Relaxed structures from a DFT study of these cases:
- the sublimation Zr2(dmap)2(OiPr)6(s) → Zr2(dmap)2(OiPr)6(g); molecular crystal, 2 formula units per primitive cell, an ordered model of a disordered crystal
- the sublimation 1/2 Zr2(dmap)2(OiPr)6(s) → ZrC14H33NO4(g); molecular crystal, 2 formula units per primitive cell, an ordered model of a disordered crystal
- solid Zr2(dmap)2(OiPr)6; molecular crystal, 2 formula units per primitive cell, an ordered model of a disordered crystal
- gaseous Zr2(dmap)2(OiPr)6; 2 formula units per primitive cell, an ordered model of a disordered crystal
- gaseous ZrC14H33NO4, the monomer of Zr2(dmap)2(OiPr)6; 2 formula units per primitive cell, an ordered model of a disordered crystal

They can include metastable forms, forms that only their symmetry keeps from distorting, and reference structures, such as a clean host or a free molecule. Many lattices were held, and may come from another functional.

The crystal (ZrC14H33NO4), relaxed in rev-vdW-DF2 with the lattice free:
{"group": "P-1", "cell": {"a": 10.0, "b": 12.329, "c": 17.303, "alpha": 99.4, "beta": 104.01, "gamma": 112.05}, "sites": [["C", "2i", 0.083, 0.757, 0.9705], ["C", "2i", 0.1105, 0.2498, 0.4752], ["C", "2i", 0.1359, 0.5882, 0.9194], ["C", "2i", 0.1561, 0.2829, 0.8774], ["C", "2i", 0.1807, 0.0564, 0.1044], ["C", "2i", 0.1816, 0.4521, 0.6799], ["C", "2i", 0.182, 0.8935, 0.3759], ["C", "2i", 0.1861, 0.3129, 0.4183], ["C", "2i", 0.1868, 0.1841, 0.911], ["C", "2i", 0.1956, 0.5806, 0.7094], ["C", "2i", 0.2165, 0.4469, 0.4377], ["C", "2i", 0.2187, 0.0522, 0.6285], ["C", "2i", 0.219, 0.1876, 0.1482], ["C", "2i", 0.2255, 0.6532, 0.6468], ["C", "2i", 0.2591, 0.6192, 0.3819], ["C", "2i", 0.2669, 0.5241, 0.1423], ["C", "2i", 0.2677, 0.8877, 0.8694], ["C", "2i", 0.2717, 0.0034, 0.3494], ["C", "2i", 0.2788, 0.786, 0.9059], ["C", "2i", 0.2873, 0.6555, 0.1695], ["C", "2i", 0.2949, 0.1898, 0.6684], ["C", "2i", 0.3364, 0.0025, 0.6243], ["C", "2i", 0.3577, 0.225, 0.9535], ["C", "2i", 0.3771, 0.248, 0.2143], ["C", "2i", 0.3927, 0.1086, 0.4243], ["C", "2i", 0.4144, 0.5125, 0.3751], ["C", "2i", 0.4177, 0.9644, 0.8577], ["C", "2i", 0.4178, 0.5191, 0.143], ["H", "2i", 0.0002, 0.2542, 0.4685], ["H", "2i", 0.0277, 0.5267, 0.9244], ["H", "2i", 0.0292, 0.3072, 0.0304], ["H", "2i", 0.0323, 0.2512, 0.8471], ["H", "2i", 0.0635, 0.0108, 0.0599], ["H", "2i", 0.0744, 0.8394, 0.959], ["H", "2i", 0.0872, 0.4007, 0.6206], ["H", "2i", 0.088, 0.1531, 0.459], ["H", "2i", 0.0976, 0.8179, 0.3211], ["H", "2i", 0.11, 0.4533, 0.439], ["H", "2i", 0.1199, 0.9188, 0.415], ["H", "2i", 0.1288, 0.1663, 0.9581], ["H", "2i", 0.1352, 0.6038, 0.5857], ["H", "2i", 0.143, 0.0323, 0.5639], ["H", "2i", 0.1442, 0.6097, 0.3786], ["H", "2i", 0.1564, 0.5415, 0.8668], ["H", "2i", 0.1587, 0.4019, 0.726], ["H", "2i", 0.1682, 0.781, 0.0325], ["H", "2i", 0.1778, 0.6573, 0.1694], ["H", "2i", 0.185, 0.2934, 0.5404], ["H", "2i", 0.1882, 0.4829, 0.0768], ["H", "2i", 0.1891, 0.0041, 0.1499], ["H", "2i", 0.1994, 0.3676, 0.9278], ["H", "2i", 0.2076, 0.2236, 0.6691], ["H", "2i", 0.2133, 0.3036, 0.831], ["H", "2i", 0.2194, 0.2392, 0.1012], ["H", "2i", 0.2268, 0.7428, 0.6684], ["H", "2i", 0.2297, 0.6103, 0.9775], ["H", "2i", 0.2411, 0.948, 0.912], ["H", "2i", 0.2591, 0.8612, 0.4118], ["H", "2i", 0.2607, 0.055, 0.0705], ["H", "2i", 0.2796, 0.9034, 0.5943], ["H", "2i", 0.2882, 0.4553, 0.6705], ["H", "2i", 0.2882, 0.6558, 0.3314], ["H", "2i", 0.2956, 0.6287, 0.7674], ["H", "2i", 0.2959, 0.3055, 0.4267], ["H", "2i", 0.3057, 0.5007, 0.4993], ["H", "2i", 0.3203, 0.7336, 0.868], ["H", "2i", 0.3306, 0.7076, 0.1277], ["H", "2i", 0.3311, 0.9749, 0.309], ["H", "2i", 0.3363, 0.6669, 0.6386], ["H", "2i", 0.3372, 0.1376, 0.4662], ["H", "2i", 0.3435, 0.6833, 0.4422], ["H", "2i", 0.361, 0.8231, 0.9702], ["H", "2i", 0.3663, 0.2102, 0.7332], ["H", "2i", 0.3674, 0.2384, 0.6348], ["H", "2i", 0.3702, 0.7025, 0.2327], ["H", "2i", 0.3768, 0.1555, 0.9813], ["H", "2i", 0.3775, 0.1999, 0.2627], ["H", "2i", 0.4005, 0.4239, 0.1241], ["H", "2i", 0.4074, 0.0471, 0.5887], ["H", "2i", 0.4081, 0.0395, 0.8338], ["H", "2i", 0.4088, 0.3445, 0.2427], ["H", "2i", 0.409, 0.3117, 0.0031], ["H", "2i", 0.4118, 0.0193, 0.6875], ["H", "2i", 0.4172, 0.2374, 0.9074], ["H", "2i", 0.4196, 0.4242, 0.3689], ["H", "2i", 0.4417, 0.5471, 0.3236], ["H", "2i", 0.4438, 0.908, 0.8128], ["H", "2i", 0.4553, 0.1872, 0.4041], ["H", "2i", 0.4635, 0.566, 0.0996], ["H", "2i", 0.4638, 0.2437, 0.1864], ["H", "2i", 0.4762, 0.0812, 0.4595], ["H", "2i", 0.4863, 0.9963, 0.083], ["H", "2i", 0.4957, 0.4363, 0.7946], ["H", "2i", 0.4996, 0.4225, 0.5652], ["N", "2i", 0.1269, 0.7004, 0.9047], ["N", "2i", 0.2599, 0.4984, 0.3714], ["O", "2i", 0.0633, 0.5751, 0.7276], ["O", "2i", 0.0935, 0.2581, 0.3337], ["O", "2i", 0.1041, 0.191, 0.1828], ["O", "2i", 0.1259, 0.0758, 0.8468], ["O", "2i", 0.1286, 0.995, 0.6737], ["O", "2i", 0.147, 0.8338, 0.7917], ["O", "2i", 0.1714, 0.0424, 0.3031], ["O", "2i", 0.2014, 0.456, 0.1926], ["Zr", "2i", 0.0126, 0.9346, 0.7463], ["Zr", "2i", 0.0559, 0.3418, 0.2356]]}

A free molecule (28 C, 66 H, 2 N, 8 O and 2 Zr atoms), relaxed in rev-vdW-DF2:
106
pbc="F F F"
H 1.929 2.308 4.414
H 1.265 0.739 4.943
H 0.888 2.227 5.867
H -1.244 0.281 4.686
H -2.288 1.503 3.902
H -1.666 1.787 5.552
H 4.278 2.556 -1.083
H 4.86 2.242 0.576
H 5.033 3.873 -0.14
H 2.115 4.214 2.275
H 3.714 4.903 1.864
H 3.596 3.261 2.569
H 4.185 0.798 3.656
H 4.981 0.188 2.179
H 5.254 -0.633 3.745
H 2.821 -2.9 1.88
H 4.413 -2.884 2.696
H 4.189 -2.026 1.142
H 1.832 -4.618 -1.055
H 0.46 -4.21 0.012
H 1.587 -2.926 -0.501
H -1.277 -4.537 -3.308
H -1.269 -5.104 -1.614
H 0.021 -5.622 -2.731
H -4.805 -0.235 -4.624
H -4.939 -1.158 -3.107
H -3.504 -1.366 -4.144
H -4.054 2.252 -1.825
H -5.191 0.886 -1.661
H -5.207 1.883 -3.137
H -3.236 1.919 0.526
H -3.015 3.686 0.578
H -2.032 2.63 1.644
H -0.001 3.874 0.656
H -1.008 4.744 -0.542
H 0.356 3.722 -1.08
H 3.869 -0.183 -0.617
H 4.193 -0.143 -2.373
H 3.449 -1.595 -1.627
H 0.469 -1.702 3.414
H 0.376 -3.125 2.345
H -0.803 -2.931 3.682
H -0.375 3.125 3.901
H 2.545 4.115 -0.19
H 2.849 -1.305 3.816
H 0.873 -3.318 -2.9
H -2.969 1.104 -3.766
H -1.892 2.621 -1.419
H 2.182 1.199 -1.778
H -1.711 -0.886 2.588
H -0.515 -1.695 -4.241
H 0.075 -0.4 -5.349
H -1.532 -0.266 -4.569
H 0.447 2.052 -2.601
H -1.056 1.824 -3.524
H 0.519 1.842 -4.388
H -4.061 -2.209 -1.461
H -4.323 -3.313 -0.067
H -2.86 -3.477 -1.11
H -4.253 -0.308 -0.059
H -3.221 -0.114 1.38
H -4.523 -1.35 1.385
H 2.103 0.093 -4.005
H 1.558 -1.429 -3.232
H -1.552 -3.37 0.79
H -2.853 -3.001 1.973
O 0.064 1.544 2.676
O 2.176 2.23 0.527
O 2.343 -0.304 2.102
O -0.64 -2.453 -1.808
O -2.629 -0.009 -2.062
O -0.688 1.383 -0.305
O 1.204 -0.35 -0.808
O -0.427 -0.946 0.969
C 1.05 1.817 4.857
C -1.421 1.363 4.565
C 4.378 2.989 -0.076
C 3.116 3.978 1.883
C 4.505 -0.112 3.127
C 3.707 -2.285 2.099
C 1.079 -3.846 -0.826
C -0.63 -4.779 -2.451
C -4.233 -0.632 -3.77
C -4.554 1.439 -2.37
C -2.491 2.718 0.647
C -0.457 3.81 -0.345
C 3.489 -0.494 -1.6
C -0.222 -2.396 2.913
C -0.179 2.032 3.973
C 3.007 3.362 0.487
C 3.303 -1.012 2.842
C 0.202 -3.563 -2.045
C -3.532 0.502 -3.017
C -1.405 2.615 -0.422
C 2.099 0.093 -1.82
C -1.15 -1.627 1.981
C -0.503 -0.613 -4.427
C 0 1.535 -3.458
C -3.562 -2.766 -0.659
C -3.76 -0.842 0.761
C 1.52 -0.331 -3.159
C -2.122 -2.555 1.265
N 0.099 0.074 -3.268
N -2.818 -1.822 0.189
Zr 1.012 0.756 1.133
Zr -0.979 -0.62 -1.108

A free molecule (14 C, 33 H, 1 N, 4 O and 1 Zr atoms), relaxed in rev-vdW-DF2:
53
pbc="F F F"
H 4.395 -0.923 -2.403
H 3.391 -2.165 -1.6
H 3.972 -0.752 -0.675
H 0.851 -0.21 -3.612
H 1.526 -1.842 -3.35
H 2.498 -0.597 -4.186
H -3.924 0.872 -3.179
H -3.689 -0.71 -2.38
H -2.326 0.075 -3.223
H -3.703 1.706 0.533
H -4.509 0.26 -0.136
H -4.762 1.858 -0.898
H -1.276 3.832 1.416
H 0.005 5.007 1.827
H 0.081 3.336 2.465
H 2.421 3.034 1.437
H 2.379 4.69 0.76
H 2.645 3.289 -0.317
H 1.714 -0.545 4.355
H 2.61 -1.179 2.948
H 1.864 -2.31 4.121
H 2.575 0.76 -2.087
H -2.348 1.931 -1.549
H 0.294 4.116 -0.503
H -0.401 -1.477 3.468
H -1.144 -2.795 -1.229
H -0.596 -4.129 -0.156
H 0.595 -2.977 -0.868
H -2.648 -2.062 0.452
H -2.069 -1.555 2.054
H -2.099 -3.304 1.641
H 1.44 -2.445 1.212
H 0.304 -3.438 2.186
O 1.358 -0.511 -1.019
O -1.872 0.154 -0.609
O 0.286 2.151 0.076
O 0.298 -0.086 2.118
C 3.602 -1.085 -1.656
C 1.77 -0.768 -3.378
C -3.214 0.26 -2.601
C -4.022 1.213 -0.398
C -0.197 3.95 1.594
C 2.103 3.641 0.573
C 1.739 -1.345 3.602
C 2.334 -0.323 -2.03
C -2.819 0.955 -1.301
C 0.596 3.5 0.369
C 0.456 -1.324 2.778
C -0.416 -3.077 -0.454
C -1.924 -2.284 1.246
C 0.461 -2.44 1.722
N -0.562 -2.166 0.692
Zr -0.039 0.233 0.153

A free molecule (14 C, 33 H, 1 N, 4 O and 1 Zr atoms), relaxed in rev-vdW-DF2:
53
pbc="F F F"
H -4.035 -0.729 -2.02
H -3.229 -0.315 -0.477
H -2.819 -1.836 -1.32
H -1.468 1.925 -2.966
H -2.42 1.923 -1.455
H -3.216 1.555 -3.015
H -0.399 -0.854 3.498
H 1.239 -1.543 3.675
H -0.171 -2.418 4.338
H -1.543 -3.353 0.908
H -2.054 -1.936 1.869
H -1.854 -3.528 2.659
H 0.129 3.441 1.874
H -1.394 4.078 2.567
H -1.314 3.617 0.841
H -3.274 1.979 1.121
H -3.416 2.411 2.85
H -3.18 0.706 2.371
H 3.321 3.354 -0.974
H 2.189 2.814 -2.243
H 3.949 2.531 -2.43
H -1.847 -0.531 -3.215
H 0.6 -3.454 2.198
H -1.052 1.697 3.229
H 3.901 1.006 -0.447
H 1.177 -2.915 -1.686
H 2.449 -2.489 -2.882
H 0.867 -1.623 -2.878
H 4.041 -2.036 -1.027
H 2.721 -2.572 0.082
H 3.501 -0.996 0.335
H 1.908 0.427 -2.707
H 3.597 -0.169 -2.576
O -0.746 -0.183 -1.525
O 0.537 -1.715 1.117
O -0.765 1.024 1.318
O 1.892 1.266 -0.07
C -3.084 -0.778 -1.467
C -2.291 1.427 -2.431
C 0.181 -1.791 3.504
C -1.448 -2.857 1.886
C -0.968 3.356 1.854
C -2.908 1.746 2.134
C 3.118 2.56 -1.707
C -1.973 -0.051 -2.222
C 0.013 -2.511 2.167
C -1.394 1.931 2.199
C 2.958 1.222 -0.994
C 1.635 -2.086 -2.246
C 3.166 -1.709 -0.429
C 2.685 0.092 -1.997
N 2.145 -1.089 -1.292
Zr 0.346 -0.02 0.105
